Relaxed structures from a DFT study of the etch step (*Si)GeCl3 + Cl(g) → *Si• + GeCl4(g) (Cl• breaking the last Ge-Si back bond, from the Ge side; once the site has reacted with 2 Cl2; Ge in place of the reacting Si atom) on Si(100)-(2×1), with one Cl on each dimer atom

They can include metastable forms and reference structures, such as a clean host or a free molecule. Learned potentials proposed many of the starting structures, and made any amorphous part.

A slab (Cl13GeH16Si55, net moment 1 μB), relaxed in r2SCAN+rVV10 with the first 32 atoms held:
85
Lattice="10.8715 0 0 0 10.8715 0 0 0 27.5" pbc="T T F"
H 0.805 0.805 6.004
H 6.24 0.804 6
H 1.913 1.913 6.004
H 7.35 1.914 6
H 3.523 3.523 6.004
H 8.958 3.522 6
H 4.63 4.63 6.004
H 10.068 4.632 6
H 0.804 6.24 6
H 6.241 6.241 6.004
H 1.914 7.35 6
H 7.348 7.348 6.004
H 3.522 8.958 6
H 8.959 8.959 6.004
H 4.632 10.068 6
H 10.066 10.066 6.004
Si 0 0 6.927
Si 5.436 0 6.927
Si 2.718 2.718 6.927
Si 8.154 2.718 6.927
Si 0 5.436 6.927
Si 5.436 5.436 6.927
Si 2.718 8.154 6.927
Si 8.154 8.154 6.927
Si 4.077 1.359 8.286
Si 9.513 1.359 8.286
Si 1.359 4.077 8.286
Si 6.795 4.077 8.286
Si 4.077 6.795 8.286
Si 9.513 6.795 8.286
Si 1.359 9.513 8.286
Si 6.795 9.513 8.286
Si 8.144 0.021 9.635
Si 10.857 2.722 9.627
Si 8.101 5.448 9.628
Si 2.714 5.461 9.646
Si 0.06 8.122 9.643
Si 5.41 8.152 9.642
Si 5.454 2.716 9.653
Si 2.743 10.85 9.671
Si 9.411 4.035 10.942
Si 9.568 9.532 10.889
Si 1.398 1.412 10.966
Si 4.118 4.139 10.965
Si 6.745 6.804 11.005
Si 6.777 1.342 11.054
Si 1.412 6.794 11.098
Si 4.064 9.434 11.082
Si 10.755 5.402 12.227
Si 8.185 8.202 12.195
Si 0.064 10.863 12.245
Si 2.785 2.805 12.303
Si 8.133 2.7 12.44
Si 5.394 5.455 12.444
Si 5.441 10.798 12.405
Si 2.782 8.105 12.624
Si 4.017 1.31 13.643
Si 1.16 3.992 13.554
Si 9.476 6.838 13.577
Si 9.576 1.274 13.656
Si 6.97 9.529 13.694
Si 6.764 4.109 13.782
Si 1.333 9.572 13.778
Si 4.292 6.84 14.083
Si 0.445 2.205 14.866
Cl 1.352 5.583 14.92
Si 7.825 5.879 14.921
Si 10.388 8.583 14.866
Si 8.795 10.369 14.93
Si 2.186 0.56 14.953
Si 5.298 2.696 14.98
Si 6.294 7.741 15
Cl 3.636 3.534 15.9
Cl 6.311 1.723 16.443
Ge 3.669 6.327 16.488
Cl 8.632 5.328 16.717
Cl 0.062 2.842 16.768
Cl 10.78 8.062 16.806
Cl 3.33 8.449 16.784
Cl 8.877 0.016 16.92
Cl 6.596 8.57 16.883
Cl 2.596 0.477 16.958
Cl 5.484 5.667 17.486
Cl 2.246 5.584 17.947
Cl 5.517 10.081 19.012

A slab (Cl13GeH16Si55, net moment 1 μB), relaxed in r2SCAN+rVV10 with the first 32 atoms held:
85
Lattice="10.8715 0 0 0 10.8715 0 0 0 27.5" pbc="T T F"
H 0.805 0.805 6.004
H 6.24 0.804 6
H 1.913 1.913 6.004
H 7.35 1.914 6
H 3.523 3.523 6.004
H 8.958 3.522 6
H 4.63 4.63 6.004
H 10.068 4.632 6
H 0.804 6.24 6
H 6.241 6.241 6.004
H 1.914 7.35 6
H 7.348 7.348 6.004
H 3.522 8.958 6
H 8.959 8.959 6.004
H 4.632 10.068 6
H 10.066 10.066 6.004
Si 0 0 6.927
Si 5.436 0 6.927
Si 2.718 2.718 6.927
Si 8.154 2.718 6.927
Si 0 5.436 6.927
Si 5.436 5.436 6.927
Si 2.718 8.154 6.927
Si 8.154 8.154 6.927
Si 4.077 1.359 8.286
Si 9.513 1.359 8.286
Si 1.359 4.077 8.286
Si 6.795 4.077 8.286
Si 4.077 6.795 8.286
Si 9.513 6.795 8.286
Si 1.359 9.513 8.286
Si 6.795 9.513 8.286
Si 8.144 0.022 9.635
Si 10.858 2.721 9.628
Si 8.101 5.446 9.628
Si 2.713 5.461 9.646
Si 0.061 8.121 9.641
Si 5.409 8.152 9.641
Si 5.453 2.717 9.654
Si 2.742 10.85 9.672
Si 9.411 4.033 10.943
Si 9.569 9.53 10.886
Si 1.398 1.412 10.97
Si 4.118 4.141 10.966
Si 6.745 6.805 11
Si 6.777 1.343 11.056
Si 1.409 6.791 11.097
Si 4.064 9.434 11.083
Si 10.753 5.4 12.23
Si 8.19 8.198 12.188
Si 0.061 10.862 12.246
Si 2.787 2.807 12.306
Si 8.13 2.704 12.444
Si 5.392 5.462 12.441
Si 5.445 10.795 12.404
Si 2.776 8.103 12.622
Si 4.023 1.309 13.642
Si 1.155 3.988 13.557
Si 9.472 6.834 13.576
Si 9.569 1.27 13.659
Si 6.971 9.513 13.684
Si 6.767 4.128 13.784
Si 1.331 9.569 13.778
Si 4.294 6.852 14.083
Si 2.189 0.559 14.947
Si 0.441 2.197 14.866
Cl 1.332 5.572 14.936
Si 7.813 5.906 14.934
Si 10.385 8.577 14.864
Si 8.788 10.357 14.924
Si 5.307 2.703 14.971
Si 6.279 7.761 15.023
Cl 3.636 3.519 15.91
Cl 6.338 1.752 16.44
Ge 3.651 6.254 16.476
Cl 8.623 5.328 16.724
Cl 3.207 8.405 16.744
Cl 0.053 2.822 16.772
Cl 10.743 8.05 16.809
Cl 6.403 8.653 16.872
Cl 8.856 10.854 16.921
Cl 2.604 0.464 16.952
Cl 5.481 5.689 17.494
Cl 2.247 5.544 17.964
Cl 3.682 8.853 19.344
